Relaxed structures from a DFT study of these cases:
- W(CO)6 adsorbed on a full inhibitor layer of aniline (bound by aniline + OH* → C6H6N* + H2O; 4.5 per nm²) on amorphous Al2O3 with 7.2 OH per nm²
- the reaction [C6H6N]* + W(CO)6 → [C6H6N]W(CO)5* + CO at a full inhibitor layer of aniline (bound by aniline + OH* → C6H6N* + H2O; 4.5 per nm²) on amorphous Al2O3 with 7.2 OH per nm²
- the reaction W(CO)6 → W(CO)5* + CO at a full inhibitor layer of aniline (bound by aniline + OH* → C6H6N* + H2O; 4.5 per nm²) on amorphous Al2O3 with 7.2 OH per nm²
- W(CO)6 adsorbed on a full inhibitor layer of aniline (bound by aniline + OH* → C6H6N* + H2O; 4.5 per nm²), less one molecule per cell, on amorphous Al2O3 with 7.2 OH per nm²
- the reaction [C6H6N]* + W(CO)6 → [C6H6N]W(CO)5* + CO at a full inhibitor layer of aniline (bound by aniline + OH* → C6H6N* + H2O; 4.5 per nm²), less one molecule per cell, on amorphous Al2O3 with 7.2 OH per nm²
- the reaction W(CO)6 → W(CO)5* + CO at a full inhibitor layer of aniline (bound by aniline + OH* → C6H6N* + H2O; 4.5 per nm²), less one molecule per cell, on amorphous Al2O3 with 7.2 OH per nm²

They can include metastable forms and reference structures, such as a clean host or a free molecule. Learned potentials proposed many of the starting structures, and made any amorphous part.

A slab (Al36C24H34N4O57), relaxed in r2SCAN+rVV10 with the first 52 atoms held:
155
Lattice="10.3634 0 0 -0.0736 10.699 0 0 0 30" pbc="T T F"
H 0.559 4.656 6
H 9.607 0.713 6.199
H 5.632 10.403 6.731
O 0.467 5.129 6.829
O 9.748 10.666 6.761
H 9.216 6.821 7.071
O 5.081 10.394 7.52
H 5.85 3.325 7.611
H 1.074 0.032 7.696
O 8.667 6.339 7.703
O 9.895 2.857 7.856
O 7.309 9.059 7.923
O 7.394 1.112 8.008
O 5.21 2.731 8.013
O 2.407 3.369 8.13
Al 9.449 4.684 8.081
Al 1.776 5.05 8.104
O 2.843 6.349 8.106
Al 8.641 10.293 8.097
O 1.708 0.529 8.281
Al 1.059 2.227 8.485
Al 5.694 1.061 8.626
O 7.882 4.029 8.639
O 9.609 8.793 8.656
Al 8.473 2.212 8.85
Al 5.698 9.097 8.78
Al 8.071 7.672 8.858
O 3.776 9.044 9.201
Al 3.864 3.176 9.336
O 0.419 4.942 9.326
O 9.387 0.712 9.424
Al 3.141 7.388 9.432
O 4.031 1.361 9.509
O 6.329 7.542 9.528
Al 2.936 10.63 9.5
O 5.972 10.427 9.972
Al 6.879 4.149 10.114
O 0.801 2.328 10.245
O 5.134 4.168 10.174
Al 10.305 8.272 10.16
O 1.593 7.613 10.329
O 9.011 7.104 10.36
O 7.605 2.534 10.503
O 2.728 4.054 10.619
Al 0.226 0.58 10.739
O 4.096 6.629 10.674
Al 0.954 4.024 10.781
O 1.936 10.629 10.955
O 7.274 5.504 11.122
Al 5.875 6.843 11.183
O 9.971 9.604 11.252
Al 4.009 4.947 11.604
Al 5.861 10.11 11.638
Al 8.899 5.922 11.705
O 10.063 4.531 11.952
Al 8.002 1.805 12.088
Al 1.998 7.282 12.078
O 9.723 1.304 12.221
O 6.358 8.458 12.22
O 4.372 10.562 12.507
O 6.858 0.545 12.582
O 2.491 5.662 12.566
O 5.244 5.96 12.617
O 0.28 7.414 12.64
Al 2.536 10.404 12.678
O 4.48 3.582 12.78
Al 10.104 9.12 12.897
O 2.728 8.555 13.068
O 7.603 3.11 13.167
O 2.312 1.418 13.347
O 8.622 5.897 13.506
O 0.876 10.232 13.539
Al 6.003 3.383 13.745
Al 0.345 1.202 13.756
Al 3.519 2.541 13.809
Al 9.699 4.312 13.832
Al 7.095 8.541 13.906
O 8.837 8.57 13.937
Al 5.419 0.234 14.017
Al 2.262 5.423 14.3
Al 5.161 6.186 14.319
O 0.227 2.863 14.405
Al 9.95 7.009 14.419
O 5.098 1.918 14.484
O 0.558 5.488 14.518
O 2.618 3.744 14.79
O 6.52 7.163 14.816
O 6.689 10.037 14.828
H 1.674 3.368 14.879
O 6.035 4.732 14.904
O 3.515 6.59 14.857
O 4.07 9.85 14.926
O 9.407 0.834 15.023
Al 2.851 8.35 14.95
Al 7.662 5.616 15.113
O 0.994 7.98 15.146
O 8.647 4.133 15.353
Al 9.294 2.526 15.838
Al 8.093 0.01 15.854
H 6.784 2.085 15.916
O 8.892 6.719 15.921
H 4.297 9.793 15.872
H 1.908 1.515 16.035
H 0.896 8.028 16.109
H 8.599 7.553 16.334
N 7.502 1.71 16.533
N 2.903 8.637 16.826
H 4.092 0.923 16.975
C 2.053 1.558 17.11
H 5.787 3.645 17.138
H 3.136 5.965 17.054
N 8.513 9.431 17.064
H 2.733 9.606 17.088
H 9.494 9.383 17.32
N 10.202 2.533 17.431
H 5.91 9.885 17.521
C 3.281 1.191 17.647
C 7.116 2.115 17.85
C 1.013 2.037 17.933
C 2.584 6.436 17.857
C 2.423 7.835 17.857
C 6.224 3.177 18.014
C 7.711 8.818 18.042
H 9.638 2.903 18.188
C 6.348 9.118 18.155
H 9.305 7.605 18.83
H 8.353 0.679 18.866
H 2.245 4.582 18.863
C 2.105 5.657 18.9
C 8.252 7.858 18.908
C 3.507 1.195 19.018
C 7.663 1.506 18.981
C 1.77 8.41 18.967
H 1.65 9.491 19.005
C 5.555 8.482 19.1
H 4.506 8.739 19.172
C 1.252 2.012 19.325
C 5.885 3.626 19.283
H 4.471 0.915 19.422
H 5.188 4.45 19.386
C 2.464 1.598 19.85
C 7.453 7.224 19.849
H 0.461 2.353 19.988
C 1.47 6.24 19.992
C 6.1 7.527 19.951
C 1.318 7.624 20.017
C 7.317 1.96 20.248
C 6.436 3.024 20.408
H 7.896 6.478 20.499
H 5.475 7.032 20.684
H 1.11 5.629 20.811
H 2.605 1.602 20.925
H 0.831 8.101 20.86
H 7.741 1.469 21.116
H 6.17 3.37 21.399

A slab (Al36C30H34N4O63W), relaxed in r2SCAN+rVV10 with the first 52 atoms held:
168
Lattice="10.3634 0 0 -0.0736 10.699 0 0 0 35" pbc="T T F"
H 0.559 4.656 6
H 9.607 0.713 6.199
H 5.632 10.403 6.731
O 0.467 5.129 6.829
O 9.748 10.666 6.761
H 9.216 6.821 7.071
O 5.081 10.394 7.52
H 5.85 3.325 7.611
H 1.074 0.032 7.696
O 8.667 6.339 7.703
O 9.895 2.857 7.856
O 7.309 9.059 7.923
O 7.394 1.112 8.008
O 5.21 2.731 8.013
O 2.407 3.369 8.13
Al 9.449 4.684 8.081
Al 1.776 5.05 8.104
O 2.843 6.349 8.106
Al 8.641 10.293 8.097
O 1.708 0.529 8.281
Al 1.059 2.227 8.485
Al 5.694 1.061 8.626
O 7.882 4.029 8.639
O 9.609 8.793 8.656
Al 8.473 2.212 8.85
Al 5.698 9.097 8.78
Al 8.071 7.672 8.858
O 3.776 9.044 9.201
Al 3.864 3.176 9.336
O 0.419 4.942 9.326
O 9.387 0.712 9.424
Al 3.141 7.388 9.432
O 4.031 1.361 9.509
O 6.329 7.542 9.528
Al 2.936 10.63 9.5
O 5.972 10.427 9.972
Al 6.879 4.149 10.114
O 0.801 2.328 10.245
O 5.134 4.168 10.174
Al 10.305 8.272 10.16
O 1.593 7.613 10.329
O 9.011 7.104 10.36
O 7.605 2.534 10.503
O 2.728 4.054 10.619
Al 0.226 0.58 10.739
O 4.096 6.629 10.674
Al 0.954 4.024 10.781
O 1.936 10.629 10.955
O 7.274 5.504 11.122
Al 5.875 6.843 11.183
O 9.971 9.604 11.252
Al 4.009 4.947 11.604
Al 5.886 10.095 11.637
Al 8.885 5.941 11.731
O 10.074 4.57 11.963
Al 8.01 1.794 12.081
Al 2.005 7.28 12.09
O 9.729 1.299 12.204
O 6.388 8.436 12.22
O 4.381 10.522 12.485
O 6.883 0.526 12.573
O 2.491 5.655 12.577
O 5.243 5.966 12.611
O 4.48 3.573 12.738
O 0.296 7.446 12.681
Al 2.541 10.374 12.688
Al 10.088 9.14 12.902
O 2.76 8.529 13.087
O 7.611 3.094 13.159
O 2.307 1.407 13.301
O 0.877 10.227 13.543
O 8.65 5.957 13.56
Al 0.361 1.21 13.724
Al 6.001 3.366 13.692
Al 3.514 2.527 13.75
Al 9.746 4.366 13.832
Al 7.102 8.51 13.91
Al 5.364 0.212 14.011
O 8.852 8.597 14.001
O 0.24 2.875 14.35
Al 2.3 5.398 14.319
Al 5.189 6.148 14.313
O 5.086 1.907 14.42
Al 10.001 7.056 14.46
O 0.595 5.531 14.563
O 2.617 3.7 14.749
H 1.665 3.329 14.829
O 6.047 4.694 14.843
O 6.543 7.136 14.849
O 6.623 9.996 14.801
O 3.553 6.552 14.866
O 3.936 9.965 14.925
O 9.376 0.852 14.96
Al 2.931 8.309 14.981
Al 7.639 5.593 15.214
O 1.078 8.028 15.215
O 8.712 4.172 15.321
H 6.768 2.073 15.691
Al 8.023 0.051 15.768
Al 9.269 2.525 15.763
H 4.082 9.942 15.895
O 8.956 6.834 16.067
H 1.003 8.032 16.179
H 8.608 7.729 16.345
H 1.923 1.21 16.449
N 7.438 1.768 16.393
H 4.913 2.584 16.748
N 3.19 8.522 16.872
H 5 6.523 16.991
N 8.495 9.573 17.058
O 7.114 5.097 17.245
H 2.609 9.285 17.206
H 9.492 9.721 17.166
N 10.192 2.665 17.328
O 2.053 4.873 17.275
C 1.839 1.295 17.532
C 1.022 5.295 17.548
C 6.819 2.129 17.641
H 5.928 9.222 17.586
C 5.489 2.552 17.666
H 3.666 0.236 17.916
H 9.659 3.281 17.933
C 8.11 5.139 17.864
C 4.526 6.758 17.934
C 3.57 7.78 17.995
C 0.773 2.025 18.09
O 0.661 9.016 18.133
C 0.296 7.935 18.323
C 7.887 9.697 18.336
C 2.806 0.733 18.352
W 9.729 6.192 18.36
C 6.508 9.517 18.456
H 8.553 1.759 18.836
C 7.539 2.12 18.829
H 3.867 3.284 18.846
C 4.896 2.947 18.855
H 5.654 5.298 18.992
C 4.909 6.069 19.073
C 3.059 8.077 19.277
H 2.408 8.926 19.404
H 9.674 10.248 19.416
C 0.729 2.137 19.495
C 8.616 10.037 19.486
C 2.739 0.84 19.737
C 8.347 6.934 19.666
H 4.815 9.551 19.744
C 5.882 9.701 19.679
H 10.282 2.699 19.946
C 6.941 2.524 20.018
C 5.619 2.938 20.041
C 0.082 5.511 20.058
C 1.688 1.55 20.301
C 4.354 6.337 20.316
H 3.519 0.419 20.357
C 3.428 7.363 20.406
O 7.649 7.134 20.55
C 7.983 10.185 20.71
C 6.609 10.028 20.815
H 7.521 2.49 20.934
H 5.151 3.25 20.967
O 0.509 5.127 21.055
H 4.667 5.784 21.192
H 1.619 1.664 21.377
H 2.999 7.638 21.364
H 8.574 10.447 21.581
H 6.107 10.164 21.765
O 6.1 7.163 23.322
C 6.903 7.925 23.527

A slab (Al36C29H34N4O62W), relaxed in r2SCAN+rVV10 with the first 52 atoms held:
166
Lattice="10.3634 0 0 -0.0736 10.699 0 0 0 35" pbc="T T F"
H 0.559 4.656 6
H 9.607 0.713 6.199
H 5.632 10.403 6.731
O 0.467 5.129 6.829
O 9.748 10.666 6.761
H 9.216 6.821 7.071
O 5.081 10.394 7.52
H 5.85 3.325 7.611
H 1.074 0.032 7.696
O 8.667 6.339 7.703
O 9.895 2.857 7.856
O 7.309 9.059 7.923
O 7.394 1.112 8.008
O 5.21 2.731 8.013
O 2.407 3.369 8.13
Al 9.449 4.684 8.081
Al 1.776 5.05 8.104
O 2.843 6.349 8.106
Al 8.641 10.293 8.097
O 1.708 0.529 8.281
Al 1.059 2.227 8.485
Al 5.694 1.061 8.626
O 7.882 4.029 8.639
O 9.609 8.793 8.656
Al 8.473 2.212 8.85
Al 5.698 9.097 8.78
Al 8.071 7.672 8.858
O 3.776 9.044 9.201
Al 3.864 3.176 9.336
O 0.419 4.942 9.326
O 9.387 0.712 9.424
Al 3.141 7.388 9.432
O 4.031 1.361 9.509
O 6.329 7.542 9.528
Al 2.936 10.63 9.5
O 5.972 10.427 9.972
Al 6.879 4.149 10.114
O 0.801 2.328 10.245
O 5.134 4.168 10.174
Al 10.305 8.272 10.16
O 1.593 7.613 10.329
O 9.011 7.104 10.36
O 7.605 2.534 10.503
O 2.728 4.054 10.619
Al 0.226 0.58 10.739
O 4.096 6.629 10.674
Al 0.954 4.024 10.781
O 1.936 10.629 10.955
O 7.274 5.504 11.122
Al 5.875 6.843 11.183
O 9.971 9.604 11.252
Al 4.009 4.947 11.604
Al 5.887 10.095 11.637
Al 8.885 5.941 11.731
O 10.074 4.57 11.963
Al 8.01 1.794 12.081
Al 2.005 7.28 12.09
O 9.729 1.299 12.203
O 6.389 8.436 12.22
O 4.382 10.522 12.485
O 6.883 0.526 12.573
O 2.491 5.655 12.577
O 5.243 5.966 12.611
O 4.48 3.574 12.738
O 0.296 7.445 12.682
Al 2.541 10.374 12.687
Al 10.088 9.14 12.902
O 2.76 8.529 13.086
O 7.611 3.095 13.159
O 2.307 1.407 13.301
O 0.877 10.227 13.543
O 8.65 5.957 13.56
Al 0.361 1.21 13.723
Al 6.002 3.366 13.692
Al 3.514 2.527 13.75
Al 9.747 4.366 13.832
Al 7.102 8.51 13.91
Al 5.364 0.212 14.011
O 8.852 8.597 14.002
O 0.239 2.875 14.349
Al 2.3 5.398 14.319
Al 5.189 6.148 14.313
O 5.087 1.907 14.421
Al 10.001 7.056 14.46
O 0.596 5.531 14.563
O 2.618 3.7 14.75
H 1.668 3.33 14.832
O 6.048 4.694 14.843
O 6.543 7.136 14.849
O 6.623 9.996 14.801
O 3.554 6.552 14.865
O 3.936 9.965 14.923
O 9.375 0.852 14.959
Al 2.933 8.309 14.979
Al 7.64 5.593 15.216
O 1.079 8.028 15.214
O 8.713 4.173 15.322
H 6.768 2.074 15.692
Al 8.022 0.051 15.768
Al 9.269 2.525 15.763
H 4.084 9.94 15.894
O 8.956 6.834 16.069
H 1.001 8.046 16.177
H 8.609 7.73 16.347
H 1.925 1.208 16.441
N 7.439 1.768 16.394
H 4.915 2.587 16.749
N 3.193 8.522 16.87
H 5.004 6.525 16.993
N 8.497 9.572 17.055
O 7.113 5.095 17.247
H 2.613 9.287 17.204
H 9.495 9.721 17.156
N 10.195 2.661 17.327
O 2.048 4.877 17.27
C 1.845 1.293 17.524
C 1.016 5.297 17.545
C 6.819 2.129 17.642
H 5.936 9.207 17.608
C 5.49 2.553 17.667
H 3.674 0.235 17.903
H 9.665 3.279 17.933
C 8.109 5.137 17.868
C 4.527 6.76 17.936
C 3.572 7.782 17.994
C 0.779 2.022 18.085
O 0.664 9.009 18.119
C 2.815 0.731 18.341
C 0.296 7.931 18.318
C 7.9 9.695 18.338
W 9.727 6.19 18.363
C 6.524 9.505 18.473
H 8.554 1.757 18.836
C 7.54 2.118 18.83
H 3.87 3.288 18.848
C 4.898 2.95 18.856
H 5.654 5.301 18.997
C 4.909 6.072 19.076
C 3.057 8.08 19.274
H 2.406 8.928 19.4
H 9.692 10.265 19.397
C 0.741 2.134 19.491
C 8.638 10.043 19.479
C 2.752 0.838 19.726
C 8.349 6.93 19.682
C 5.91 9.677 19.704
H 4.847 9.512 19.782
H 10.295 2.696 19.945
C 6.943 2.521 20.019
C 5.621 2.938 20.042
C 0.091 5.509 20.057
H 3.535 0.418 20.343
C 1.702 1.548 20.294
C 4.35 6.34 20.317
C 3.423 7.365 20.405
O 7.66 7.127 20.572
C 8.018 10.183 20.71
C 6.648 10.007 20.833
H 7.522 2.486 20.935
H 5.154 3.251 20.968
O 0.528 5.123 21.048
H 4.661 5.786 21.193
H 1.638 1.662 21.37
H 2.993 7.641 21.362
H 8.617 10.454 21.573
H 6.158 10.12 21.792

A slab (Al36C30H34N4O63W), relaxed in r2SCAN+rVV10 with the first 52 atoms held:
168
Lattice="10.3634 0 0 -0.0736 10.699 0 0 0 35" pbc="T T F"
H 0.559 4.656 6
H 9.607 0.713 6.199
H 5.632 10.403 6.731
O 0.467 5.129 6.829
O 9.748 10.666 6.761
H 9.216 6.821 7.071
O 5.081 10.394 7.52
H 5.85 3.325 7.611
H 1.074 0.032 7.696
O 8.667 6.339 7.703
O 9.895 2.857 7.856
O 7.309 9.059 7.923
O 7.394 1.112 8.008
O 5.21 2.731 8.013
O 2.407 3.369 8.13
Al 9.449 4.684 8.081
Al 1.776 5.05 8.104
O 2.843 6.349 8.106
Al 8.641 10.293 8.097
O 1.708 0.529 8.281
Al 1.059 2.227 8.485
Al 5.694 1.061 8.626
O 7.882 4.029 8.639
O 9.609 8.793 8.656
Al 8.473 2.212 8.85
Al 5.698 9.097 8.78
Al 8.071 7.672 8.858
O 3.776 9.044 9.201
Al 3.864 3.176 9.336
O 0.419 4.942 9.326
O 9.387 0.712 9.424
Al 3.141 7.388 9.432
O 4.031 1.361 9.509
O 6.329 7.542 9.528
Al 2.936 10.63 9.5
O 5.972 10.427 9.972
Al 6.879 4.149 10.114
O 0.801 2.328 10.245
O 5.134 4.168 10.174
Al 10.305 8.272 10.16
O 1.593 7.613 10.329
O 9.011 7.104 10.36
O 7.605 2.534 10.503
O 2.728 4.054 10.619
Al 0.226 0.58 10.739
O 4.096 6.629 10.674
Al 0.954 4.024 10.781
O 1.936 10.629 10.955
O 7.274 5.504 11.122
Al 5.875 6.843 11.183
O 9.971 9.604 11.252
Al 4.009 4.947 11.604
Al 5.876 10.11 11.641
Al 8.891 5.92 11.715
O 10.045 4.516 11.943
Al 8.017 1.801 12.086
Al 2.004 7.271 12.073
O 9.738 1.305 12.233
O 6.356 8.446 12.214
O 4.379 10.549 12.501
O 6.873 0.546 12.583
O 2.498 5.657 12.573
O 5.252 5.957 12.617
O 0.279 7.427 12.626
Al 2.538 10.392 12.687
O 4.513 3.57 12.753
Al 10.101 9.132 12.892
O 2.742 8.542 13.053
O 7.654 3.102 13.193
O 2.304 1.42 13.324
O 8.601 5.899 13.518
O 0.877 10.226 13.559
Al 6.03 3.385 13.732
Al 0.356 1.202 13.771
Al 3.527 2.538 13.762
Al 9.649 4.3 13.824
Al 7.088 8.494 13.893
O 8.827 8.598 13.922
Al 5.377 0.217 14.028
Al 2.259 5.419 14.321
Al 5.184 6.148 14.321
O 0.542 5.467 14.445
Al 9.961 6.998 14.363
O 5.099 1.916 14.464
O 0.22 2.856 14.463
O 2.594 3.715 14.731
H 1.621 3.349 14.75
O 3.541 6.57 14.847
O 6.635 9.983 14.809
O 6.054 4.707 14.907
O 6.517 7.151 14.861
Al 2.882 8.314 14.929
O 3.942 9.937 14.919
O 9.383 0.843 15.03
O 1.04 7.956 15.123
Al 7.66 5.634 15.289
O 8.666 4.136 15.386
H 6.753 1.978 15.761
Al 7.992 10.65 15.786
Al 9.215 2.509 15.858
O 8.985 6.796 15.882
H 3.999 9.962 15.895
H 0.991 7.836 16.083
H 8.73 7.652 16.303
H 1.855 2.215 16.367
N 7.41 1.643 16.464
H 5.318 3.263 16.832
N 2.96 8.525 16.83
O 1.674 5.551 16.91
H 5.022 6.812 17.002
N 8.627 9.399 16.978
H 9.63 9.502 17.113
H 3.86 1.034 17.164
H 2.342 9.26 17.166
C 1.809 1.632 17.275
O 7.392 5.466 17.424
H 6.015 9.081 17.4
C 0.86 5.171 17.631
C 2.942 0.975 17.737
C 6.756 1.924 17.71
N 9.891 2.435 17.654
C 5.656 2.782 17.744
C 4.386 6.839 17.877
C 3.286 7.708 17.906
C 0.641 1.637 18.035
C 8.318 5.085 18.04
H 9.092 2.075 18.176
C 8.01 9.118 18.212
C 6.619 9.028 18.303
H 8.007 0.644 18.912
C 7.187 1.349 18.906
C 4.978 3.009 18.932
H 4.101 3.64 18.924
C 2.932 0.308 18.954
W 9.937 4.411 18.987
H 5.631 5.496 18.961
C 4.746 6.111 18.999
C 2.54 7.755 19.098
H 1.658 8.385 19.135
C 0.614 0.91 19.231
H 9.845 9.022 19.321
H 3.756 10.531 19.32
C 8.763 8.988 19.382
C 6.007 8.892 19.539
H 4.93 8.817 19.594
C 1.753 0.266 19.688
H 10.074 0.905 19.832
C 1.249 3.753 20.004
C 6.518 1.603 20.098
C 5.406 2.43 20.119
C 10.093 5.983 20.159
C 4.023 6.197 20.181
C 2.911 7.027 20.219
C 8.885 3.67 20.583
C 8.142 8.862 20.617
H 1.648 10.433 20.632
O 2.149 3.475 20.65
C 6.756 8.827 20.705
O 10.233 6.828 20.933
H 6.872 1.132 21.005
H 4.865 2.608 21.04
H 4.326 5.631 21.054
H 2.32 7.109 21.123
H 8.748 8.779 21.509
O 8.429 3.389 21.596
H 6.266 8.726 21.665
O 7.991 0.937 26.025
C 8.166 1.281 27.082

A slab (Al36C29H34N4O62W), relaxed in r2SCAN+rVV10 with the first 52 atoms held:
166
Lattice="10.3634 0 0 -0.0736 10.699 0 0 0 35" pbc="T T F"
H 0.559 4.656 6
H 9.607 0.713 6.199
H 5.632 10.403 6.731
O 0.467 5.129 6.829
O 9.748 10.666 6.761
H 9.216 6.821 7.071
O 5.081 10.394 7.52
H 5.85 3.325 7.611
H 1.074 0.032 7.696
O 8.667 6.339 7.703
O 9.895 2.857 7.856
O 7.309 9.059 7.923
O 7.394 1.112 8.008
O 5.21 2.731 8.013
O 2.407 3.369 8.13
Al 9.449 4.684 8.081
Al 1.776 5.05 8.104
O 2.843 6.349 8.106
Al 8.641 10.293 8.097
O 1.708 0.529 8.281
Al 1.059 2.227 8.485
Al 5.694 1.061 8.626
O 7.882 4.029 8.639
O 9.609 8.793 8.656
Al 8.473 2.212 8.85
Al 5.698 9.097 8.78
Al 8.071 7.672 8.858
O 3.776 9.044 9.201
Al 3.864 3.176 9.336
O 0.419 4.942 9.326
O 9.387 0.712 9.424
Al 3.141 7.388 9.432
O 4.031 1.361 9.509
O 6.329 7.542 9.528
Al 2.936 10.63 9.5
O 5.972 10.427 9.972
Al 6.879 4.149 10.114
O 0.801 2.328 10.245
O 5.134 4.168 10.174
Al 10.305 8.272 10.16
O 1.593 7.613 10.329
O 9.011 7.104 10.36
O 7.605 2.534 10.503
O 2.728 4.054 10.619
Al 0.226 0.58 10.739
O 4.096 6.629 10.674
Al 0.954 4.024 10.781
O 1.936 10.629 10.955
O 7.274 5.504 11.122
Al 5.875 6.843 11.183
O 9.971 9.604 11.252
Al 4.009 4.947 11.604
Al 5.876 10.11 11.641
Al 8.89 5.92 11.715
O 10.045 4.516 11.943
Al 8.017 1.801 12.086
Al 2.004 7.271 12.073
O 9.737 1.305 12.233
O 6.356 8.446 12.214
O 4.379 10.549 12.501
O 6.872 0.546 12.583
O 2.498 5.657 12.573
O 5.252 5.957 12.617
O 0.28 7.427 12.626
Al 2.538 10.392 12.686
O 4.513 3.571 12.753
Al 10.102 9.132 12.892
O 2.742 8.543 13.053
O 7.653 3.102 13.193
O 2.304 1.42 13.324
O 8.601 5.899 13.519
O 0.877 10.226 13.559
Al 6.03 3.386 13.732
Al 0.356 1.203 13.771
Al 3.527 2.538 13.761
Al 9.651 4.3 13.824
Al 7.088 8.495 13.893
O 8.827 8.598 13.922
Al 5.378 0.217 14.027
Al 2.26 5.419 14.321
Al 5.184 6.149 14.321
O 0.543 5.467 14.445
Al 9.962 6.998 14.363
O 5.099 1.916 14.464
O 0.221 2.856 14.463
O 2.595 3.715 14.731
H 1.622 3.349 14.751
O 3.541 6.571 14.847
O 6.635 9.983 14.809
O 6.054 4.708 14.907
O 6.518 7.151 14.86
Al 2.882 8.314 14.929
O 3.942 9.937 14.919
O 9.383 0.843 15.03
O 1.04 7.957 15.123
Al 7.661 5.634 15.288
O 8.667 4.136 15.386
H 6.754 1.979 15.76
Al 7.992 10.651 15.786
Al 9.215 2.509 15.858
O 8.985 6.796 15.882
H 4 9.963 15.895
H 0.991 7.837 16.083
H 8.73 7.652 16.303
H 1.855 2.211 16.366
N 7.411 1.644 16.463
H 5.317 3.261 16.832
N 2.96 8.525 16.83
O 1.677 5.548 16.91
H 5.022 6.813 17
N 8.627 9.4 16.978
H 9.631 9.503 17.114
H 3.86 1.031 17.165
H 2.343 9.261 17.166
C 1.81 1.63 17.275
O 7.393 5.465 17.425
H 6.016 9.08 17.401
C 0.863 5.167 17.629
C 2.942 0.973 17.738
C 6.756 1.924 17.71
N 9.892 2.435 17.654
C 5.655 2.781 17.744
C 4.387 6.839 17.876
C 3.286 7.707 17.905
C 0.642 1.637 18.035
C 8.318 5.084 18.04
H 9.093 2.076 18.176
C 8.01 9.119 18.213
C 6.619 9.028 18.303
H 8.009 0.645 18.911
C 7.188 1.35 18.906
C 4.978 3.007 18.933
H 4.1 3.638 18.924
C 2.931 0.308 18.955
W 9.938 4.411 18.987
H 5.631 5.494 18.959
C 4.746 6.11 18.996
C 2.541 7.754 19.097
H 1.66 8.384 19.136
C 0.614 0.911 19.231
H 9.846 9.024 19.322
H 3.755 10.53 19.323
C 8.764 8.989 19.383
C 6.008 8.891 19.54
H 4.931 8.815 19.595
C 1.753 0.266 19.69
H 10.075 0.907 19.833
C 1.25 3.752 20.005
C 6.52 1.603 20.097
C 5.407 2.429 20.119
C 10.094 5.983 20.159
C 4.023 6.194 20.179
C 2.911 7.025 20.218
C 8.889 3.666 20.583
C 8.143 8.863 20.617
H 1.648 10.435 20.635
O 2.149 3.475 20.652
C 6.757 8.828 20.706
O 10.233 6.829 20.932
H 6.874 1.132 21.005
H 4.866 2.607 21.04
H 4.326 5.627 21.051
H 2.32 7.106 21.122
H 8.75 8.781 21.509
O 8.434 3.386 21.597
H 6.267 8.726 21.666
